Relaxed point defects in InGaAs2 (P-4m2)

Each is one defect in a periodic cell, named by the atoms that it adds and removes. Nearby atoms may have rearranged, and its site needn't be the most stable one. Unless it was free, the lattice is the bulk crystal's, which may come from another functional.

One interstitial Ga atom (As24Ga13In12, charge +3), relaxed in r2SCAN+rVV10:
49
Lattice="-4.1358 -8.2716 -5.8971 4.1358 -8.2716 5.8971 -8.2716 4.1358 5.8971" pbc="T T T"
Ga -4.091 -8.295 -2.963
Ga -6.302 -6.102 -2.974
As -2.066 -12.458 -1.598
As -6.194 -8.27 -1.644
As -1.998 -8.264 -1.607
As -6.169 -4.103 -1.592
As -2.03 -4.092 -1.589
In -8.233 -4.112 -0.02
In -4.102 -4.14 -0.018
In -4.106 -8.265 0.133
As -4.162 -2.068 1.533
As -8.217 -2.048 1.546
As 0.011 -14.474 1.597
As -4.115 -10.382 1.586
As 0.013 -10.4 1.612
As -8.195 -6.179 1.554
As -4.117 -6.157 1.602
As 0.019 -6.169 1.607
As 0.015 -2.094 1.575
Ga -6.181 -10.341 2.928
Ga -2.063 -10.332 2.946
Ga -10.212 -6.3 2.933
Ga -2.058 -6.212 2.946
Ga -2.167 -2.172 2.918
Ga -6.187 -2.076 2.928
Ga -10.21 -1.967 2.931
Ga -6.175 -6.216 2.958
As -6.093 0.021 4.226
As -6.128 -12.404 4.263
As -6.135 -8.29 4.271
As -2.044 -8.272 4.266
As 2.043 -8.281 4.257
As -2.077 -4.167 4.3
As -6.216 -4.136 4.27
In -8.218 -8.189 5.775
In -8.167 -0.115 5.765
In 0.002 -8.271 5.865
In -4.082 -8.249 5.877
In -4.151 -4.153 5.868
In -0.007 -4.126 5.864
In -8.134 -4.153 6.014
In -4.186 -0.024 5.988
As -0.018 -6.196 7.418
As -4.119 -6.2 7.463
As -4.103 -2.112 7.48
Ga -6.159 -6.203 8.812
Ga -2.056 -6.17 8.791
Ga -6.164 -2.089 8.821
In -4.111 -4.142 11.621

One interstitial In atom (As24Ga12In13, charge +3), loosely relaxed in r2SCAN+rVV10:
49
Lattice="-4.1358 -8.2716 -5.8971 4.1358 -8.2716 5.8971 -8.2716 4.1358 5.8971" pbc="T T T"
Ga -6.331 -6.095 -2.961
In -4.13 -8.275 -2.936
As -2.094 -12.449 -1.583
As -6.316 -8.274 -1.553
As -6.197 -4.106 -1.572
As -2.077 -4.105 -1.587
As -1.947 -8.262 -1.526
In -8.265 -4.115 -0.006
In -4.133 -4.146 0
In -4.136 -8.265 0.173
As -0.018 -14.389 1.529
As -0.012 -2.162 1.526
As -4.18 -2.075 1.548
As -4.136 -10.385 1.615
As -0.007 -10.386 1.641
As -8.22 -6.167 1.588
As -4.13 -6.153 1.626
As -0.001 -6.156 1.638
As -8.23 -2.052 1.56
Ga -6.203 -10.34 2.946
Ga -10.239 -6.3 2.948
Ga -2.194 -2.18 2.944
Ga -6.199 -2.083 2.942
Ga -10.228 -1.97 2.934
Ga -2.085 -10.334 2.971
Ga -6.184 -6.214 2.975
Ga -2.076 -6.216 2.974
As -6.133 0.012 4.24
As -6.156 -12.405 4.274
As -6.148 -8.284 4.282
As -2.067 -8.275 4.289
As 2.005 -8.288 4.266
As -2.085 -4.171 4.325
As -6.225 -4.136 4.293
In -8.22 -0.158 5.742
In -8.242 -8.116 5.754
In -0.023 -8.278 5.885
In -4.105 -8.249 5.899
In -4.159 -4.151 5.885
In -0.023 -4.129 5.895
In -8.106 -4.137 6.075
In -4.282 -0.019 6.054
As -0.048 -6.204 7.438
As -4.142 -6.2 7.481
As -4.134 -2.12 7.511
Ga -6.178 -6.212 8.829
Ga -2.083 -6.174 8.813
Ga -6.188 -2.087 8.851
In -4.146 -4.137 11.614

One interstitial In atom (As24Ga12In13, charge +2, atomic moments summing to 0.6 μB), relaxed in r2SCAN+rVV10:
49
Lattice="-4.1358 -8.2716 -5.8971 4.1358 -8.2716 5.8971 -8.2716 4.1358 5.8971" pbc="T T T"
Ga -6.315 -6.114 -2.96
In -4.141 -8.274 -2.947
As -2.084 -12.438 -1.593
As -6.208 -4.109 -1.575
As -2.103 -4.117 -1.61
As -6.338 -8.274 -1.512
As -1.943 -8.26 -1.501
In -4.134 -12.402 0.005
In -8.272 -4.125 0.001
In -4.139 -4.146 -0.004
In -4.137 -8.267 0.157
As -0.023 -14.366 1.487
As 0 -2.19 1.496
As -4.138 -10.38 1.622
As -0.009 -10.364 1.626
As -8.222 -6.17 1.607
As -4.119 -6.158 1.622
As 0 -6.177 1.623
As -8.228 -2.056 1.566
As -4.168 -2.077 1.554
Ga -2.164 -2.165 2.938
Ga -6.19 -2.083 2.941
Ga -10.254 -1.991 2.919
Ga -6.211 -10.336 2.951
Ga -2.079 -10.334 2.969
Ga -10.249 -6.28 2.957
Ga -6.17 -6.204 2.972
Ga -2.063 -6.216 2.97
As -6.164 -12.41 4.277
As -6.152 -8.271 4.282
As -2.063 -8.274 4.296
As 2.016 -8.287 4.265
As -2.057 -4.169 4.322
As -6.181 -4.132 4.299
As -6.179 -0.003 4.254
In -8.244 -8.112 5.768
In -8.267 -0.162 5.755
In -4.109 -8.253 5.901
In -0.011 -8.28 5.888
In -4.123 -4.139 5.893
In -8.103 -4.136 6.036
In -4.296 -0.004 6.036
As -0.05 -6.209 7.45
As -4.143 -6.198 7.483
As -4.142 -2.102 7.514
Ga -6.191 -6.212 8.831
Ga -2.087 -6.192 8.826
Ga -6.196 -2.081 8.852
In -4.147 -4.144 11.635

In in place of one As atom (As23Ga12In13, charge -2), loosely relaxed in r2SCAN+rVV10:
48
Lattice="-4.1358 -8.2716 -5.8971 4.1358 -8.2716 5.8971 -8.2716 4.1358 5.8971" pbc="T T T"
Ga -2.086 -10.317 -2.947
Ga -6.263 -6.195 -2.946
As -2.059 -12.382 -1.635
As -6.243 -8.282 -1.564
As -2.004 -8.277 -1.558
As -6.263 -4.112 -1.561
As -2.009 -4.121 -1.563
In -4.125 -4.118 -0.055
In -4.097 -12.429 -0.001
In -8.274 -8.289 0.04
In -4.123 -8.27 -0.036
In -8.313 -4.088 0.024
As -4.111 -6.185 1.544
In 0.009 -14.476 1.623
As -4.146 -10.336 1.571
As -0.034 -10.324 1.573
As -8.275 -6.186 1.589
As 0.004 -6.205 1.603
As -4.084 -2.07 1.578
As 0.012 -2.085 1.579
As -8.211 -2.05 1.642
Ga 2.002 -10.368 2.936
Ga -2.081 -10.339 2.949
Ga -6.171 -6.189 2.903
Ga -2.066 -6.205 2.948
Ga -6.135 -2.057 2.936
Ga -6.206 -10.35 2.95
Ga 2.045 -6.22 2.985
Ga -10.286 -2.062 2.98
Ga -2.031 -2.064 2.957
As -6.195 -8.237 4.243
As -6.207 -12.451 4.257
As -2.073 -8.27 4.31
As 2.068 -8.321 4.265
As -6.184 -4.131 4.292
As -2.054 -4.138 4.311
As -6.19 0 4.311
In -8.262 -8.265 5.863
In -4.161 -8.293 5.891
In 0.032 -8.266 5.883
In -8.238 -4.138 5.927
In -4.127 -4.145 5.903
In -8.246 0.001 5.931
As -4.194 -6.219 7.479
As -0.061 -6.222 7.488
As -4.162 -2.088 7.515
Ga -2.109 -6.225 8.807
In -4.138 -4.145 11.764

In in place of one As atom (As23Ga12In13, charge -1, atomic moments summing to 0.6 μB), loosely relaxed in r2SCAN+rVV10:
48
Lattice="-4.1358 -8.2716 -5.8971 4.1358 -8.2716 5.8971 -8.2716 4.1358 5.8971" pbc="T T T"
Ga -2.071 -10.285 -2.949
Ga -6.322 -6.193 -2.907
As -2.11 -12.395 -1.676
As -6.25 -8.274 -1.544
As -1.995 -8.275 -1.537
As -6.271 -4.12 -1.539
As -2.007 -4.111 -1.535
In -4.123 -8.26 -0.03
In -4.133 -4.122 -0.032
In -8.282 -8.286 0.053
In -8.31 -4.09 0.056
In 0.032 -4.074 0.052
As -4.125 -10.341 1.55
As -0.024 -10.454 1.568
As -8.269 -6.189 1.604
As -4.118 -6.19 1.56
As -0.016 -6.209 1.563
As -4.092 -2.073 1.594
As 0.018 -1.959 1.574
In 0.006 -14.472 1.735
As -8.195 -2.043 1.651
Ga -6.178 -10.353 2.917
Ga 2.026 -10.392 2.933
Ga -6.173 -6.183 2.919
Ga -2.066 -6.205 2.943
Ga 2.022 -6.226 2.93
Ga -2.083 -10.368 2.953
Ga -10.227 -2.051 3.019
Ga -6.136 -2.061 2.966
Ga -2.035 -2.035 2.957
As -6.154 -8.262 4.235
As 2.007 -8.309 4.234
As -6.172 -12.429 4.252
As -2.063 -8.281 4.288
As -6.181 -4.14 4.311
As -2.046 -4.128 4.288
As -6.192 0.006 4.325
In -8.275 -8.352 5.729
In -4.13 -8.294 5.897
In 0.003 -8.277 5.902
In -8.229 -4.205 5.944
In 0.02 -4.162 5.896
In -4.109 -4.14 5.894
As -4.18 -6.214 7.475
As -0.079 -6.218 7.49
As -4.152 -2.093 7.513
Ga -2.119 -6.228 8.824
In -4.158 -4.051 11.637

As in place of one In atom (As49Ga24In23, charge +2), relaxed in r2SCAN+rVV10:
96
Lattice="0 8.2716 11.7942 8.2716 -12.4074 0 8.2716 12.4074 0" pbc="T T T"
In 8.27 0.014 0.014
As 16.537 0.002 0
In 4.15 4.157 -0.001
In 8.269 4.172 0.009
In 12.393 4.158 0.001
In 4.163 0.004 0.053
In 12.373 0.007 0.058
As 8.268 -10.425 1.518
As 8.268 10.424 1.506
As 8.269 -6.236 1.586
As 4.166 -2.082 1.587
As 8.269 -2.077 1.575
As 12.372 -2.082 1.587
As 4.163 2.09 1.587
As 8.266 2.096 1.596
As 12.371 2.092 1.592
As 4.133 6.213 1.594
As 12.406 6.212 1.597
As 8.266 6.259 1.596
Ga 6.202 -6.208 2.941
Ga 10.335 -6.21 2.939
Ga 2.123 2.013 2.943
Ga 14.411 2.013 2.946
Ga 6.194 6.223 2.948
Ga 10.339 6.226 2.947
Ga 6.145 10.394 2.934
Ga 10.391 10.396 2.934
Ga 6.227 -2.067 2.956
Ga 10.31 -2.066 2.957
Ga 6.213 2.082 2.973
Ga 10.315 2.088 2.976
As 6.203 -4.141 4.296
As 10.335 -4.142 4.295
As 2.084 -0.005 4.335
As 6.207 -0.001 4.303
As 10.332 0.001 4.303
As 14.456 -0.009 4.337
As 2.041 4.109 4.26
As 14.494 4.11 4.261
As 6.192 4.163 4.312
As 10.34 4.167 4.313
As 6.223 8.312 4.27
As 10.313 8.313 4.269
In 8.269 -4.132 5.885
In 4.173 -0.007 5.93
In 8.269 0.022 5.897
In 12.365 -0.012 5.93
In 4.104 4.141 5.89
In 12.429 4.145 5.889
In 8.266 4.155 5.899
In 4.137 8.293 5.876
In 8.269 8.289 5.895
In 12.398 8.296 5.872
In 8.27 12.407 5.91
In 8.267 16.522 5.883
As 8.267 -6.205 7.466
As 8.271 -2.066 7.476
As 4.131 2.079 7.484
As 8.27 2.082 7.481
As 12.406 2.079 7.481
As 4.11 6.232 7.491
As 8.266 6.221 7.481
As 12.423 6.237 7.491
As 4.117 10.312 7.528
As 8.274 10.341 7.493
As 12.429 10.316 7.527
As 8.27 14.477 7.487
Ga 6.202 2.097 8.83
Ga 10.336 2.096 8.828
Ga 2.022 6.168 8.849
Ga 6.195 6.207 8.838
Ga 10.336 6.209 8.839
Ga 14.506 6.165 8.845
Ga 6.197 14.459 8.833
Ga 10.338 14.459 8.836
Ga 6.248 -2.018 8.864
Ga 10.294 -2.019 8.862
Ga 6.208 10.347 8.855
Ga 10.34 10.35 8.856
As 6.185 0.032 10.198
As 10.357 0.032 10.198
As 2.087 4.12 10.193
As 6.205 4.146 10.191
As 10.331 4.147 10.189
As 14.448 4.119 10.19
As 6.187 8.273 10.194
As 10.352 8.275 10.194
As 6.209 12.41 10.201
As 10.333 12.411 10.205
As 1.997 8.273 10.288
As 14.536 8.273 10.292
In 8.27 0.007 11.742
In 8.266 16.543 11.728
In 4.151 4.127 11.789
In 8.269 4.119 11.787
In 12.384 4.129 11.787

As in place of one Ga atom (As49Ga23In24, charge +2), relaxed in r2SCAN+rVV10:
96
Lattice="0 8.2716 11.7942 8.2716 -12.4074 0 8.2716 12.4074 0" pbc="T T T"
In 8.276 4.144 0.006
In 12.405 4.146 0.007
As 8.252 -10.338 1.571
As 8.258 -6.193 1.585
As 4.154 -2.073 1.582
As 8.276 -2.068 1.588
As 12.404 -2.066 1.587
As 4.154 2.069 1.57
As 8.264 2.067 1.579
As 12.416 2.068 1.58
As 4.153 6.215 1.584
As 8.275 6.207 1.591
As 12.406 6.208 1.593
As 8.253 10.335 1.58
Ga 6.192 -6.19 2.948
Ga 10.341 -6.179 2.885
Ga 6.218 -2.078 2.945
Ga 10.339 -2.079 2.944
As 2.067 2.068 2.943
Ga 6.217 6.215 2.948
Ga 10.339 6.217 2.947
Ga 6.188 10.331 2.945
Ga 10.337 10.311 2.876
Ga 6.245 2.066 3.015
Ga 10.339 2.071 2.962
Ga 14.434 2.069 3.016
As 10.34 -4.158 4.302
As 6.202 -4.133 4.302
As 2.066 -0.001 4.319
As 6.219 -0.016 4.307
As 10.338 -0.008 4.294
As 14.457 -0.014 4.306
As 2.065 4.134 4.329
As 6.222 4.149 4.305
As 10.338 4.148 4.301
As 14.457 4.152 4.306
As 6.205 8.274 4.301
As 10.338 8.298 4.304
In 8.269 -4.134 5.888
In 4.19 0.03 5.924
In 8.291 0.004 5.906
In 12.386 0.006 5.905
In 4.198 4.106 5.926
In 8.286 4.145 5.913
In 12.389 4.146 5.912
In 16.479 4.104 5.929
In 4.138 8.273 5.888
In 8.268 8.274 5.894
In 12.408 8.276 5.893
In 8.213 12.436 5.924
As 8.278 -6.205 7.47
As 8.268 -2.07 7.479
As 4.143 2.066 7.525
As 8.273 2.07 7.486
As 12.407 2.071 7.486
As 4.127 6.202 7.47
As 8.269 6.216 7.489
As 12.406 6.216 7.488
As 4.137 10.337 7.478
As 8.281 10.345 7.477
As 12.394 10.345 7.477
As 8.268 14.47 7.526
Ga 6.202 -2.059 8.833
Ga 10.338 -2.071 8.821
Ga 10.34 2.088 8.835
Ga 2.066 6.18 8.829
Ga 6.196 6.205 8.842
Ga 10.337 6.213 8.845
Ga 14.476 6.204 8.842
Ga 6.199 10.349 8.835
Ga 10.337 10.345 8.849
Ga 6.228 2.071 8.866
Ga 6.18 14.477 8.865
Ga 10.34 14.471 8.875
As 6.203 -0.011 10.212
As 10.34 0 10.166
As 2.069 4.137 10.203
As 6.205 4.143 10.2
As 10.339 4.143 10.194
As 14.473 4.142 10.199
As 2.068 8.265 10.164
As 6.206 8.285 10.196
As 10.337 8.278 10.195
As 14.47 8.285 10.195
As 6.207 12.397 10.212
As 10.341 12.401 10.207
In 8.298 0.054 11.764
In 4.14 4.124 11.785
In 8.275 4.153 11.783
In 12.404 4.153 11.782
In 0.018 8.224 11.757
In 4.114 8.224 11.759
In 8.275 8.266 11.792
In 12.399 8.267 11.791
In 4.111 12.461 11.763
In 8.266 16.531 11.784

Ga in place of one As atom (As47Ga25In24, charge -2), relaxed in r2SCAN+rVV10:
96
Lattice="0 8.2716 11.7942 8.2716 -12.4074 0 8.2716 12.4074 0" pbc="T T T"
In 8.266 -4.113 0.009
In 12.405 -4.134 -0.001
In 4.093 0.022 -0.001
In 8.266 0.018 0.001
In 8.267 8.258 0.003
In 8.264 -12.319 0.067
In 8.271 -8.36 0.062
Ga 8.274 -10.339 1.613
As 8.265 -6.178 1.561
As 4.127 -2.063 1.586
As 12.413 -2.065 1.587
As 8.269 -2.042 1.594
As 4.13 2.069 1.613
As 8.268 2.074 1.594
As 12.407 2.07 1.609
As 4.123 6.2 1.584
As 8.268 6.183 1.585
As 12.412 6.202 1.583
As 8.271 10.316 1.566
Ga 6.218 -6.197 2.948
Ga 10.312 -6.197 2.944
Ga 1.995 2.071 2.901
Ga 6.197 2.067 2.925
Ga 10.339 2.068 2.923
Ga 14.542 2.069 2.893
Ga 6.193 6.196 2.944
Ga 10.34 6.195 2.943
Ga 6.222 10.342 2.95
Ga 10.318 10.343 2.949
Ga 6.193 -2.056 2.951
Ga 10.343 -2.056 2.95
As 6.198 -4.124 4.305
As 10.337 -4.125 4.304
As 2.096 -0.007 4.309
As 6.199 0.009 4.31
As 10.342 0.01 4.308
As 14.449 -0.006 4.305
As 6.198 4.128 4.298
As 10.335 4.129 4.296
As 14.447 4.146 4.297
As 2.089 4.15 4.297
As 6.197 8.263 4.3
As 10.338 8.264 4.299
In 8.267 -8.265 5.855
In 8.268 -4.133 5.904
In 4.129 -0.023 5.914
In 8.271 -0.001 5.902
In 12.414 -0.021 5.908
In 8.267 4.14 5.89
In 4.126 4.157 5.889
In 12.408 4.157 5.89
In 4.133 8.277 5.901
In 8.268 8.276 5.894
In 12.401 8.278 5.902
In 8.271 12.4 5.861
As 8.266 -6.217 7.48
As 8.27 -2.067 7.497
As 4.123 2.079 7.465
As 8.27 2.077 7.487
As 12.415 2.077 7.464
As 4.152 6.205 7.486
As 8.267 6.207 7.489
As 12.38 6.206 7.486
As 4.121 10.332 7.508
As 8.269 10.344 7.486
As 12.42 10.328 7.513
As 8.268 14.473 7.464
Ga 6.182 2.068 8.833
Ga 10.356 2.071 8.834
Ga 2.074 6.201 8.832
Ga 14.457 6.201 8.832
Ga 6.199 10.337 8.849
Ga 10.336 10.339 8.849
Ga 6.205 14.469 8.834
Ga 10.33 14.47 8.834
Ga 6.208 -2.078 8.884
Ga 10.332 -2.077 8.88
Ga 6.201 6.215 8.856
Ga 10.33 6.217 8.856
As 6.231 0.026 10.186
As 10.308 0.027 10.184
As 2.063 4.128 10.191
As 6.202 4.14 10.196
As 10.334 4.142 10.197
As 14.472 4.127 10.191
As 2.031 8.235 10.193
As 14.501 8.232 10.195
As 6.189 8.276 10.216
As 10.343 8.278 10.216
As 6.186 12.407 10.202
As 10.349 12.409 10.202
In 4.131 4.138 11.793
In 12.439 8.291 11.793
In 4.095 12.388 11.789
In 8.268 12.398 11.782
In 12.44 12.391 11.788
